Relaxed point defects in BeCd3S4 (P-43m)

Each is one defect in a periodic cell, named by the atoms that it adds and removes. Nearby atoms may have rearranged, and its site needn't be the most stable one. Unless it was free, the lattice is the bulk crystal's, which may come from another functional.

One S vacancy (Be6Cd18S23, charge +2), relaxed in r2SCAN+rVV10:
47
Lattice="-5.5922 -5.5922 5.5922 -5.5922 5.5922 5.5922 -5.5922 0 -11.1845" pbc="T T T"
S -6.839 1.2 -6.887
Cd -8.071 -2.491 -5.852
Be -11.18 -0.016 -5.588
Be -5.543 0.06 -5.589
Cd -8.429 2.724 -5.583
S -4.338 1.289 -4.389
S -6.738 -1.152 -4.301
S -9.937 1.17 -4.348
S -12.429 4.332 -4.345
Cd -5.535 -2.764 -2.766
Cd -8.352 0.034 -2.765
Cd -2.835 0 -2.844
Cd -11.166 2.729 -2.842
Cd -11.435 -2.496 -2.485
S -9.988 4.352 -1.285
S -4.325 -1.208 -1.219
S -9.891 -1.149 -1.151
S -12.458 1.205 -1.239
S -6.818 1.273 -1.232
Cd -8.347 -2.754 0.045
Be -5.596 0.008 -0.005
Cd -8.41 2.781 0.014
Be -11.168 0.059 0.064
S -12.479 -1.235 1.197
S -4.374 1.242 1.229
S -6.849 4.356 1.23
S -6.803 -1.212 1.265
S -9.951 1.26 1.282
Cd -2.868 -0.004 2.748
Cd -11.175 -2.795 2.776
Cd -5.592 -2.835 2.751
Cd -8.378 -0.006 2.814
Cd -5.635 2.764 2.764
Cd -13.683 -0.264 3.1
S -6.839 -4.366 4.341
S -9.959 -1.236 4.34
S -4.353 4.326 4.344
S -4.376 -1.297 4.357
S -6.813 1.219 4.374
S -12.359 1.308 4.415
Be -5.954 5.223 5.231
Cd -8.441 -2.827 5.566
Be -11.165 -0.012 5.614
Cd -8.411 2.758 5.567
S -6.826 -1.307 6.799
S -9.933 1.216 6.828
Cd -8.409 -0.017 8.34

One S vacancy (Be6Cd18S23, charge -2), relaxed in r2SCAN+rVV10:
47
Lattice="-5.5922 -5.5922 5.5922 -5.5922 5.5922 5.5922 -5.5922 0 -11.1845" pbc="T T T"
Cd -8.423 -0.087 -8.201
S -6.747 1.368 -7.009
S -9.869 -1.427 -6.608
Be -5.583 0.131 -5.746
Cd -8.289 2.829 -5.631
Be -11.161 -0.095 -5.499
Cd -8.386 -3.051 -4.997
S -6.735 -1.091 -4.432
S -9.902 1.278 -4.375
S -4.376 1.345 -4.424
S -12.297 -1.353 -4.219
Cd -11.051 -3.84 -3.862
Cd -2.929 -0.007 -2.906
Cd -5.682 -2.77 -2.821
Cd -8.408 -0.066 -2.789
Cd -11.151 2.842 -2.792
Cd -13.837 -0.061 -2.681
S -9.839 4.569 -1.449
S -10.036 -1.254 -1.316
S -4.379 -1.245 -1.219
S -12.401 1.347 -1.161
S -6.824 1.254 -1.226
S -15.59 -1.131 -1.1
Cd -8.405 -2.684 -0.093
Be -11.128 0.007 -0.052
Cd -8.437 2.905 -0.131
Be -0.308 0.002 0.014
Be -5.579 0.031 0.052
S -9.906 1.316 1.224
S -1.405 -1.329 1.252
S -6.788 -1.238 1.292
S -12.441 -1.133 1.268
S -4.326 1.232 1.342
S -6.842 4.3 1.274
Cd -13.992 0.584 2.532
Cd -11.225 -2.74 2.786
Cd -8.39 0.032 2.79
Cd -5.555 -2.811 2.884
Cd -5.561 2.829 2.908
S -7.009 -4.369 4.265
S -9.932 -1.226 4.385
S -6.798 1.177 4.404
S -12.348 1.257 4.483
Cd -8.486 2.672 5.602
Cd -8.371 -2.755 5.686
Be -11.178 -0.011 5.678
S -9.922 1.136 6.971

One S vacancy (Be6Cd18S23, charge +1, atomic moments summing to 0.4 μB), relaxed in r2SCAN+rVV10:
47
Lattice="-5.5922 -5.5922 5.5922 -5.5922 5.5922 5.5922 -5.5922 0 -11.1845" pbc="T T T"
Cd -8.416 -0.039 -8.338
S -6.779 1.276 -6.924
S -9.91 -1.342 -6.742
Be -11.166 -0.043 -5.574
Be -5.582 0.048 -5.635
Cd -8.368 2.756 -5.588
Cd -8.418 -2.849 -5.349
S -6.788 -1.188 -4.351
S -4.392 1.309 -4.386
S -12.342 -1.344 -4.329
S -9.935 1.217 -4.345
Cd -2.865 0.025 -2.861
Cd -10.942 -2.835 -2.826
Cd -5.561 -2.764 -2.786
Cd -13.918 -0.046 -2.81
Cd -8.348 0.029 -2.767
Cd -11.175 2.756 -2.775
S -9.938 4.443 -1.338
S -9.929 -1.183 -1.198
S -4.322 -1.22 -1.222
S -12.5 1.272 -1.18
S -6.806 1.272 -1.217
Cd -8.356 -2.754 0.025
Be -11.21 0.041 0.022
Be -5.579 0.005 0.012
Cd -8.412 2.842 -0.05
S -12.52 -1.156 1.246
S -9.944 1.275 1.228
S -6.849 4.359 1.241
S -6.791 -1.229 1.279
S -4.331 1.209 1.267
Cd -5.542 -2.82 2.786
Cd -11.228 -2.734 2.787
Cd -8.392 0.014 2.786
Cd -14.014 0.224 2.758
Cd -5.624 2.754 2.763
S -6.847 -4.366 4.335
S -4.355 4.328 4.344
S -9.933 -1.237 4.355
S -6.81 1.202 4.375
S -12.388 1.277 4.382
Be -5.95 5.23 5.239
Cd -8.41 -2.81 5.615
Be -11.175 -0.014 5.602
Cd -8.414 2.741 5.58
S -6.84 4.329 6.839
S -9.915 1.183 6.857

One S vacancy (Be6Cd18S23, charge -1, atomic moments summing to 0.5 μB), relaxed in r2SCAN+rVV10:
47
Lattice="-5.5922 -5.5922 5.5922 -5.5922 5.5922 5.5922 -5.5922 0 -11.1845" pbc="T T T"
Cd -8.426 -0.064 -8.235
S -6.745 1.333 -6.979
S -9.868 -1.404 -6.647
Be -5.583 0.072 -5.7
Cd -8.301 2.807 -5.612
Be -11.148 -0.081 -5.525
Cd -8.47 -3.058 -5.079
S -6.788 -1.166 -4.412
S -9.907 1.262 -4.363
S -4.39 1.319 -4.393
S -12.307 -1.356 -4.25
Cd -10.923 -3.531 -3.536
Cd -2.88 0.033 -2.861
Cd -5.627 -2.764 -2.81
Cd -8.416 -0.076 -2.764
Cd -11.141 2.811 -2.761
Cd -13.854 -0.043 -2.728
S -9.854 4.53 -1.4
S -10.076 -1.295 -1.335
S -4.343 -1.232 -1.214
S -6.833 1.243 -1.225
S -12.447 1.332 -1.156
S -15.564 -1.158 -1.14
Cd -8.43 -2.707 -0.083
Be -0.273 -0.096 -0.088
Be -11.159 -0.009 -0.052
Cd -8.417 2.886 -0.089
Be -5.585 0.019 0.038
S -9.92 1.289 1.208
S -1.311 -1.269 1.273
S -6.804 -1.249 1.271
S -12.481 -1.128 1.273
S -4.332 1.226 1.321
S -6.837 4.346 1.27
Cd -14.07 0.499 2.544
Cd -5.537 -2.797 2.837
Cd -11.25 -2.743 2.787
Cd -8.389 0.029 2.782
Cd -5.582 2.818 2.863
S -6.919 -4.339 4.33
S -9.944 -1.223 4.365
S -6.794 1.186 4.395
S -12.391 1.265 4.411
Be -11.184 0.009 5.628
Cd -8.422 2.725 5.607
Cd -8.403 -2.751 5.667
S -9.908 1.167 6.918

One Cd vacancy (Be6Cd17S24, charge -1, atomic moments summing to 0.7 μB), relaxed in r2SCAN+rVV10:
47
Lattice="-5.5922 -5.5922 5.5922 -5.5922 5.5922 5.5922 -5.5922 0 -11.1845" pbc="T T T"
Cd -8.251 0.074 -8.358
S -6.657 1.305 -6.884
Cd -8.265 2.767 -5.654
Be -11.175 -0.008 -5.589
Be -5.641 0.015 -5.599
Cd -8.508 -2.828 -5.536
S -6.885 -1.24 -4.352
S -9.91 1.277 -4.39
S -10.119 -4.283 -4.299
S -12.247 -1.281 -4.326
S -4.367 1.229 -4.322
Cd -5.649 -2.801 -2.786
Cd -13.849 -0.078 -2.829
Cd -8.517 -0.082 -2.766
Cd -2.794 -0.002 -2.797
Cd -11.18 2.785 -2.798
Cd -5.619 2.8 -2.78
S -10.123 -1.284 -1.272
S -6.862 1.196 -1.254
S -4.365 -1.252 -1.243
S -15.481 -1.238 -1.243
S -12.451 1.277 -1.205
S -9.953 4.336 -1.211
Cd -8.507 -2.765 -0.068
Be -16.723 0.016 0.009
Be -11.191 -0.01 -0.004
Be -5.594 -0.002 0.002
Cd -8.384 2.779 -0.004
S -6.85 -1.263 1.212
S -4.302 1.228 1.219
S -6.818 4.338 1.24
S -12.457 -1.196 1.295
S -9.959 1.243 1.257
Cd -5.557 -2.79 2.778
Cd -8.385 -0.011 2.795
Cd -14.115 0.076 2.761
Cd -5.527 2.793 2.781
S -6.81 -4.363 4.319
S -4.315 -1.194 4.298
S -6.811 1.245 4.332
S -9.924 -1.259 4.377
S -12.469 1.229 4.369
Cd -8.266 -2.765 5.65
Be -11.182 -0.001 5.59
Cd -8.389 2.78 5.589
S -9.911 1.198 6.842
S -6.821 4.334 6.801

One Be vacancy (Be5Cd18S24, charge -1, atomic moments summing to 0.7 μB), relaxed in r2SCAN+rVV10:
47
Lattice="-5.5922 -5.5922 5.5922 -5.5922 5.5922 5.5922 -5.5922 0 -11.1845" pbc="T T T"
S -6.824 1.222 -6.849
S -9.94 4.333 -6.832
Cd -8.385 2.809 -5.662
Cd -8.395 -2.804 -5.565
Be -11.178 0.01 -5.596
Be -5.588 -0.001 -5.626
S -6.813 -1.229 -4.363
S -4.362 1.235 -4.382
S -9.933 1.251 -4.362
S -9.903 -4.305 -4.304
S -12.469 4.296 -4.304
Cd -11.148 -2.796 -2.797
Cd -5.597 -2.794 -2.79
Cd -13.991 -0.102 -2.772
Cd -8.393 0.002 -2.815
Cd -2.786 0.049 -2.794
Cd -11.209 2.788 -2.794
S -4.347 -1.246 -1.252
S -6.823 1.238 -1.259
S -9.948 -1.207 -1.222
S -12.434 1.219 -1.23
S -9.93 4.341 -1.243
Cd -8.391 -2.787 -0.003
Be -11.2 0.007 0.018
Be -5.573 0.005 -0.019
Cd -8.38 2.786 -0.002
S -12.427 -1.242 1.247
S -6.826 -1.215 1.218
S -4.351 1.23 1.217
S -6.837 4.345 1.243
S -9.945 1.24 1.252
Cd -11.171 -2.792 2.781
Cd -5.634 -2.806 2.797
Cd -13.986 0.047 2.788
Cd -8.375 0.003 2.809
Cd -2.799 -0.049 2.779
Cd -5.523 2.81 2.794
S -6.881 -4.307 4.31
S -6.821 1.254 4.347
S -9.964 -1.216 4.354
S -4.368 -1.24 4.36
S -12.413 1.241 4.376
Cd -8.382 -2.796 5.55
Be -11.191 0.002 5.617
Cd -8.391 2.788 5.629
S -6.812 -1.231 6.813
S -9.947 1.212 6.853

One interstitial S atom (Be6Cd18S25, charge -2), relaxed in r2SCAN+rVV10:
49
Lattice="-5.5922 -5.5922 5.5922 -5.5922 5.5922 5.5922 -5.5922 0 -11.1845" pbc="T T T"
Cd -8.303 -0.046 -8.356
S -6.776 1.382 -6.963
Be -5.484 0.179 -5.74
Cd -8.339 2.786 -5.551
Cd -8.469 -2.716 -5.421
S -10.205 -4.565 -4.6
S -6.647 -0.942 -4.573
S -12.387 -1.23 -4.33
S -9.945 1.231 -4.349
Cd -2.905 -0.047 -2.962
S -8.378 -2.805 -2.811
Cd -10.98 -2.715 -2.839
Cd -5.787 -2.718 -2.765
Cd -8.38 -0.109 -2.806
Cd -11.18 2.804 -2.787
Cd -13.875 -0.049 -2.636
S -4.391 -1.23 -1.268
S -9.881 4.415 -1.331
S -6.828 1.23 -1.248
S -12.491 1.392 -1.132
S -10.116 -0.952 -1.032
Cd -8.297 -2.712 -0.183
Be -5.573 0.012 -0.004
Cd -8.436 2.784 -0.049
Be -11.285 0.163 0.143
S -9.868 -4.19 1.127
S -6.802 -1.221 1.241
S -4.274 1.173 1.234
S -12.482 -1.179 1.325
S -6.821 4.196 1.302
S -9.998 1.371 1.359
Cd -11.184 -2.789 2.784
Cd -5.589 -2.831 2.797
Cd -8.469 -0.047 2.762
Cd -13.981 0.204 2.792
Cd -5.586 2.624 2.796
S -6.915 -4.471 4.199
S -4.366 4.203 4.295
S -9.846 -1.375 4.415
S -4.377 -1.221 4.352
S -6.905 1.173 4.354
S -12.174 1.027 4.604
Be -5.723 5.422 5.448
Cd -8.243 -2.892 5.62
Be -5.61 0.012 5.597
Cd -8.538 2.695 5.554
Be -11.064 -0.171 5.741
S -6.939 4.208 6.767
S -9.865 1.12 6.982

One interstitial S atom (Be6Cd18S25, charge -1, atomic moments summing to 0.7 μB), relaxed in r2SCAN+rVV10:
49
Lattice="-5.5922 -5.5922 5.5922 -5.5922 5.5922 5.5922 -5.5922 0 -11.1845" pbc="T T T"
Cd -8.314 -0.041 -8.366
S -6.775 1.36 -6.943
Be -5.481 0.196 -5.711
Cd -8.338 2.779 -5.554
Cd -8.46 -2.708 -5.475
S -10.183 -4.536 -4.565
S -6.664 -0.969 -4.561
S -12.4 -1.221 -4.338
S -9.937 1.229 -4.34
Cd -2.861 -0.039 -2.911
S -8.414 -2.817 -2.826
Cd -11.047 -2.694 -2.819
Cd -5.76 -2.701 -2.777
Cd -8.387 -0.094 -2.804
Cd -11.174 2.8 -2.782
Cd -13.912 -0.032 -2.679
S -4.385 -1.228 -1.263
S -6.838 1.225 -1.258
S -9.891 4.419 -1.31
S -12.495 1.373 -1.152
S -10.101 -0.982 -1.039
Cd -8.302 -2.718 -0.147
Be -5.576 0.011 -0.005
Cd -8.427 2.784 -0.043
Be -11.273 0.191 0.13
S -9.853 -4.207 1.157
S -6.805 -1.223 1.239
S -4.285 1.176 1.23
S -12.467 -1.172 1.305
S -6.824 4.205 1.299
S -9.995 1.368 1.352
Cd -11.187 -2.792 2.781
Cd -5.591 -2.826 2.798
Cd -8.458 -0.042 2.768
Cd -13.984 0.184 2.788
Cd -5.587 2.631 2.795
S -6.856 -4.471 4.261
S -4.379 -1.216 4.347
S -4.349 4.204 4.295
S -9.853 -1.377 4.4
S -6.895 1.179 4.356
S -12.2 1.037 4.558
Be -5.684 5.375 5.477
Cd -8.259 -2.892 5.62
Be -5.609 0.014 5.596
Cd -8.52 2.701 5.552
Be -11.088 -0.2 5.707
S -6.923 4.208 6.782
S -9.912 1.131 6.929

One interstitial Be atom (Be7Cd18S24, charge +2), relaxed in r2SCAN+rVV10:
49
Lattice="-5.5922 -5.5922 5.5922 -5.5922 5.5922 5.5922 -5.5922 0 -11.1845" pbc="T T T"
S -6.771 1.181 -6.914
Cd -8.385 -2.564 -5.599
Be -5.591 0.005 -5.566
Cd -8.388 2.526 -5.602
S -9.788 -4.434 -4.423
S -4.374 1.287 -4.373
S -6.813 -1.185 -4.296
S -9.999 1.181 -4.279
Cd -11.162 -2.771 -2.781
Cd -2.825 0.024 -2.809
Cd -11.197 2.823 -2.821
Cd -5.577 2.771 -2.763
Cd -8.381 0.003 -2.722
S -4.374 -1.206 -1.259
S -15.368 -1.185 -1.177
S -9.96 -1.241 -1.211
S -12.577 1.158 -1.178
S -6.843 1.266 -1.213
S -10.006 4.257 -1.157
Cd -8.364 -2.755 0.04
Be -13.976 -0.016 -0.005
Be -11.157 0 0.014
Be -5.593 0.014 -0.001
Be -0.032 0.003 -0.014
Cd -8.364 2.775 0.088
S -12.591 -1.187 1.167
S -4.339 1.267 1.206
S -6.811 -1.21 1.254
S -9.97 1.218 1.256
S -6.811 4.38 1.277
Cd -2.801 0.002 2.719
Cd -5.597 -2.803 2.783
Cd -8.357 0.023 2.803
Cd -11.174 2.789 2.805
Cd -5.601 2.772 2.758
Cd -14.008 -0.042 3.045
S -6.804 -4.373 4.332
S -9.967 -1.209 4.311
S -4.369 -1.185 4.293
S -12.417 1.268 4.39
S -6.806 1.287 4.366
Cd -8.412 -2.815 5.494
Cd -8.412 2.837 5.541
Be -11.186 0.004 5.591
Be -5.593 0.004 5.562
S -6.769 -1.337 6.745
S -9.951 1.27 6.789
S -6.816 4.349 6.799
Cd -8.359 -0.04 8.132

S in place of one Cd atom (Be6Cd17S25, charge +4), loosely relaxed in r2SCAN+rVV10:
48
Lattice="-5.5922 -5.5922 5.5922 -5.5922 5.5922 5.5922 -5.5922 0 -11.1845" pbc="T T T"
S -6.752 1.652 -7.167
Cd -8.34 -2.613 -5.629
Cd -8.458 2.962 -5.51
Be -5.249 -0.243 -5.312
S -9.875 1.229 -4.38
S -6.731 -1.246 -4.335
S -4.373 1.311 -4.342
S -12.391 4.321 -4.34
S -12.318 -1.544 -3.998
S -10.022 -3.874 -3.904
Cd -8.333 -0.037 -2.856
Cd -2.779 0.052 -2.799
Cd -11.2 2.714 -2.79
S -11.226 -2.713 -2.743
Cd -5.617 2.806 -2.699
S -10.12 -1.464 -1.465
S -4.304 -1.237 -1.272
S -6.891 1.173 -1.266
S -12.535 1.253 -1.198
S -9.978 4.313 -1.249
Be -5.627 -0.069 -0.075
Cd -8.308 -2.927 -0.013
Cd -8.365 2.765 -0.01
Be -11.458 0.169 0.202
S -6.872 -1.278 1.16
S -9.917 1.133 1.155
S -4.485 1.215 1.193
S -6.876 4.378 1.217
S -12.509 -1.186 1.351
Cd -2.817 0.045 2.576
Cd -5.547 -2.787 2.668
Cd -5.717 2.765 2.729
Cd -8.376 -0.09 2.772
Cd -11.044 2.735 2.78
Cd -13.948 0.037 3.024
S -4.274 -1.182 4.24
S -6.773 -4.275 4.334
S -4.466 4.315 4.343
S -9.876 -1.269 4.4
S -12.273 1.237 4.368
S -6.852 1.183 4.368
Be -5.257 0.302 5.249
Be -5.93 5.338 5.309
Cd -8.463 -2.942 5.569
Be -11.13 -0.053 5.625
Cd -8.4 2.783 5.58
S -9.862 1.174 6.829
Cd -8.487 -0.007 8.488

S in place of one Cd atom (Be6Cd17S25, charge +2), loosely relaxed in r2SCAN+rVV10:
48
Lattice="-5.5922 -5.5922 5.5922 -5.5922 5.5922 5.5922 -5.5922 0 -11.1845" pbc="T T T"
S -6.791 1.784 -7.531
S -9.798 -1.227 -6.911
Cd -8.283 -2.773 -5.656
Be -10.979 -0.005 -5.66
Cd -8.373 2.977 -5.586
Be -5.317 -0.333 -5.234
S -10.091 -4.306 -4.402
S -12.288 -1.405 -4.413
S -9.769 1.227 -4.424
S -6.859 -1.26 -4.263
S -4.419 1.255 -4.325
S -11.103 -2.797 -3.14
Cd -11.143 2.701 -2.861
Cd -13.942 -0.056 -2.773
Cd -2.83 -0.007 -2.796
Cd -5.585 -2.813 -2.663
Cd -8.449 -0.039 -2.653
Cd -5.664 2.81 -2.739
S -12.403 1.207 -1.253
S -4.337 -1.223 -1.187
S -6.852 1.226 -1.209
S -10.007 4.331 -1.241
S -10.018 -1.169 -1.091
Be -0.159 -0.047 -0.115
Cd -8.452 -2.754 0.016
Be -5.635 -0.015 0.013
Cd -8.39 2.781 0.018
Be -11.145 0.071 0.106
S -4.46 1.268 1.233
S -6.824 -1.271 1.26
S -12.474 -1.15 1.323
S -9.946 1.304 1.328
S -6.863 4.334 1.281
Cd -2.812 -0.007 2.567
Cd -5.535 -2.813 2.759
Cd -8.371 -0.021 2.783
Cd -14.009 0.06 2.92
Cd -5.683 2.754 2.862
S -6.866 -4.308 4.314
S -9.972 -1.206 4.345
S -6.81 1.121 4.446
S -12.455 1.251 4.456
Cd -8.523 -2.856 5.508
Be -11.204 -0.034 5.648
Cd -8.411 2.735 5.575
S -6.801 4.284 6.791
S -9.894 1.158 6.853
S -10.002 -1.199 9.933

S in place of one Cd atom (Be6Cd17S25, charge +3, atomic moments summing to 0.7 μB), loosely relaxed in r2SCAN+rVV10:
48
Lattice="-5.5922 -5.5922 5.5922 -5.5922 5.5922 5.5922 -5.5922 0 -11.1845" pbc="T T T"
S -6.824 1.569 -7.32
S -9.868 -1.254 -6.886
Be -10.857 0.22 -5.855
Cd -8.326 -2.764 -5.625
Cd -8.386 2.961 -5.602
Be -5.274 -0.28 -5.334
S -6.794 -1.255 -4.353
S -9.816 1.261 -4.415
S -4.382 1.266 -4.356
S -10.13 -4.225 -4.252
S -12.429 4.314 -4.344
S -12.378 -1.614 -4.154
S -11.274 -2.879 -2.966
Cd -8.337 -0.001 -2.805
Cd -2.805 0.018 -2.791
Cd -11.179 2.736 -2.831
Cd -5.619 2.816 -2.769
Cd -14.023 -0.045 -2.723
S -12.446 1.22 -1.252
S -6.835 1.219 -1.253
S -9.942 4.305 -1.263
S -4.331 -1.226 -1.226
S -9.887 -1.104 -1.121
Cd -8.376 -2.829 -0.002
Be -5.634 -0.035 -0.019
Be -0.196 0 -0.027
Cd -8.339 2.771 0.015
Be -11.224 0.068 0.065
S -6.836 -1.278 1.225
S -9.918 1.237 1.244
S -12.454 -1.173 1.282
S -4.527 1.258 1.257
S -6.852 4.373 1.254
Cd -2.903 -0.033 2.584
Cd -5.572 -2.836 2.736
Cd -8.359 -0.041 2.783
Cd -11.132 2.78 2.843
Cd -13.96 0.029 2.908
Cd -5.688 2.839 2.861
S -6.863 -4.291 4.347
S -9.935 -1.223 4.355
S -6.826 1.171 4.413
S -12.383 1.251 4.384
S -4.447 4.435 4.43
Cd -8.564 -2.917 5.538
Be -11.172 -0.027 5.621
Cd -8.41 2.775 5.588
S -9.876 1.165 6.843

S in place of one Be atom (Be5Cd18S25, charge +2), loosely relaxed in r2SCAN+rVV10:
48
Lattice="-5.5922 -5.5922 5.5922 -5.5922 5.5922 5.5922 -5.5922 0 -11.1845" pbc="T T T"
S -9.694 4.057 -7.021
S -6.776 1.151 -6.882
S -11.14 -5.52 -5.587
Cd -8.353 -2.75 -5.607
Be -5.582 -0.037 -5.584
Cd -8.248 2.672 -5.523
S -9.942 1.225 -4.366
S -4.405 1.262 -4.394
S -12.32 4.45 -4.438
S -6.835 -1.232 -4.335
S -9.87 -4.278 -4.195
Cd -2.899 -0.043 -2.897
Cd -5.61 -2.801 -2.799
Cd -13.924 -0.012 -2.843
Cd -8.376 0.004 -2.778
Cd -11.258 -2.683 -2.68
Cd -11.03 2.672 -2.678
S -6.813 1.241 -1.25
S -9.951 -1.177 -1.208
S -4.353 -1.243 -1.245
S -12.468 1.239 -1.231
S -9.924 4.333 -1.223
Cd -8.425 -2.757 0.018
Be -11.189 0.033 0.028
Be -5.618 -0.017 -0.034
Cd -8.354 2.761 0.02
S -12.424 -1.228 1.24
S -6.86 -1.2 1.224
S -4.344 1.197 1.176
S -9.961 1.265 1.241
S -6.835 4.364 1.25
Cd -5.623 -2.739 2.741
Cd -5.64 2.722 2.71
Cd -11.172 -2.782 2.808
Cd -8.414 0.013 2.781
Cd -13.856 -0.079 2.921
Cd -2.929 0.126 2.883
S -7.06 -4.18 4.228
S -10.008 -1.158 4.339
S -4.371 -1.271 4.358
S -6.82 1.228 4.351
S -12.424 1.3 4.413
Cd -8.511 2.666 5.442
Cd -8.52 -2.663 5.631
Be -11.211 0.04 5.615
Be -5.589 -0.004 5.587
S -6.796 -1.261 6.793
S -9.95 1.239 6.891

S in place of one Be atom (Be5Cd18S25, charge -2), relaxed in r2SCAN+rVV10:
48
Lattice="-5.5922 -5.5922 5.5922 -5.5922 5.5922 5.5922 -5.5922 0 -11.1845" pbc="T T T"
S -6.876 1.166 -6.822
Cd -8.166 -2.487 -5.927
Cd -8.444 2.757 -5.667
Be -5.524 0.053 -5.611
S -6.703 -1.085 -4.353
S -9.989 1.182 -4.393
S -4.316 1.298 -4.425
S -10.345 -4.771 -4.28
S -8.91 -3.253 -3.691
Cd -5.768 -2.868 -2.806
Cd -11.359 -2.802 -2.789
Cd -8.513 -0.135 -2.848
Cd -2.838 -0.012 -2.843
Cd -11.262 2.734 -2.832
Cd -5.634 2.744 -2.836
S -4.417 -1.308 -1.321
S -12.495 1.176 -1.256
S -6.901 1.171 -1.325
S -10.098 -1.188 -1.178
S -9.994 4.226 -1.171
Cd -8.407 -2.767 -0.152
Be -5.613 -0.035 -0.097
Cd -8.395 2.694 0.019
Be -11.268 0.014 0.064
S -6.876 -1.222 1.145
S -4.372 1.184 1.115
S -12.495 -1.282 1.245
S -6.865 4.26 1.239
S -10.015 1.219 1.282
Cd -5.708 -2.852 2.699
Cd -2.796 -0.047 2.683
Cd -5.534 2.701 2.747
Cd -14.068 -0.166 2.835
Cd -8.434 -0.068 2.78
S -6.914 -4.352 4.212
S -4.443 -1.226 4.224
S -4.343 4.223 4.243
S -10.02 -1.277 4.329
S -6.882 1.194 4.296
S -12.452 1.117 4.409
Cd -8.393 -2.852 5.448
Be -5.629 -0.025 5.537
Be -11.22 -0.059 5.627
Cd -8.435 2.762 5.575
S -6.859 -1.274 6.74
S -9.967 1.178 6.803
S -6.907 4.221 6.832
Cd -8.44 -0.122 8.351

S in place of one Be atom (Be5Cd18S25, charge -4), loosely relaxed in r2SCAN+rVV10:
48
Lattice="-5.5922 -5.5922 5.5922 -5.5922 5.5922 5.5922 -5.5922 0 -11.1845" pbc="T T T"
S -6.635 1.054 -6.999
Cd -8.363 -2.742 -5.889
Be -5.484 -0.105 -5.702
Cd -8.078 2.697 -5.651
S -6.804 -1.292 -4.492
S -9.784 -4.226 -4.438
S -12.305 -1.066 -4.367
S -4.332 1.03 -4.411
S -9.847 1.349 -4.427
S -13.388 3.277 -3.091
Cd -11.113 -2.779 -2.908
Cd -8.354 -0.054 -2.906
Cd -11.065 2.628 -2.68
Cd -2.565 0.019 -2.367
S -14.531 -2.103 -2.218
S -4.514 -1.309 -1.36
S -6.836 1.282 -1.4
S -9.853 -1.29 -1.254
S -9.785 4.249 -1.304
S -12.265 1.015 -1.046
Be -5.619 0.019 -0.177
Cd -8.412 -2.86 0.141
Be -11.063 -0.157 0.096
Cd -8.306 2.702 0.07
S -6.852 -1.097 1.054
S -4.495 1.206 1.113
S -9.844 1.117 1.315
S -6.946 4.361 1.314
S -12.26 -1.389 1.351
Cd -13.959 0.025 2.65
Cd -2.862 0.123 2.641
Cd -5.556 -2.577 2.74
Cd -11.241 2.694 2.692
Cd -10.803 -2.886 2.871
Cd -8.338 -0.24 2.947
Cd -5.77 3.299 3.366
S -7.878 -3.126 3.513
S -12.534 1.263 4.331
S -4.454 -1.025 4.38
S -6.938 1.263 4.386
S -10.163 -1.064 4.535
S -6.585 4.941 5.152
Be -5.635 0.128 5.556
Cd -8.336 3.041 5.644
Be -11.411 0.069 5.694
Cd -8.561 -2.578 5.907
S -10.157 1.262 6.864
Cd -8.342 0.262 8.342

S in place of one Be atom (Be5Cd18S25, charge +1, atomic moments summing to 0.7 μB), loosely relaxed in r2SCAN+rVV10:
48
Lattice="-5.5922 -5.5922 5.5922 -5.5922 5.5922 5.5922 -5.5922 0 -11.1845" pbc="T T T"
S -5.758 0.206 -10.807
S -6.823 -1.286 -9.751
S -6.834 1.181 -6.86
Cd -8.389 -2.808 -5.635
Be -11.184 -0.016 -5.59
Be -5.62 -0.023 -5.611
Cd -8.337 2.747 -5.566
S -6.843 -1.273 -4.367
S -9.931 1.213 -4.366
S -4.418 1.252 -4.437
S -9.855 -4.332 -4.046
Cd -2.898 -0.08 -2.965
Cd -5.596 -2.797 -2.796
Cd -8.361 -0.021 -2.813
Cd -11.033 2.639 -2.667
Cd -11.292 -2.667 -2.641
S -4.332 -1.24 -1.266
S -6.805 1.252 -1.3
S -9.938 -1.157 -1.203
S -12.473 1.199 -1.217
S -9.933 4.311 -1.196
Be -5.586 0.018 -0.068
Cd -8.425 -2.758 0.025
Be -11.186 0.031 0.048
Cd -8.341 2.735 0.016
S -12.407 -1.254 1.242
S -6.842 -1.162 1.163
S -4.321 1.21 1.155
S -6.808 4.35 1.199
S -9.943 1.254 1.263
Cd -5.575 -2.713 2.655
Cd -5.589 2.743 2.699
Cd -11.114 -2.787 2.793
Cd -8.368 -0.012 2.79
Cd -2.945 0.081 2.881
Cd -13.804 -0.177 2.981
S -7.13 -4.1 4.007
S -4.174 4.157 4.168
S -10.002 -1.138 4.33
S -6.786 1.231 4.33
S -4.391 -1.295 4.374
S -12.424 1.317 4.41
Cd -8.378 2.761 5.46
Cd -8.479 -2.692 5.557
Be -11.188 0.065 5.603
S -6.797 -1.276 6.786
S -9.889 1.277 6.819
Cd -8.351 -0.021 8.309
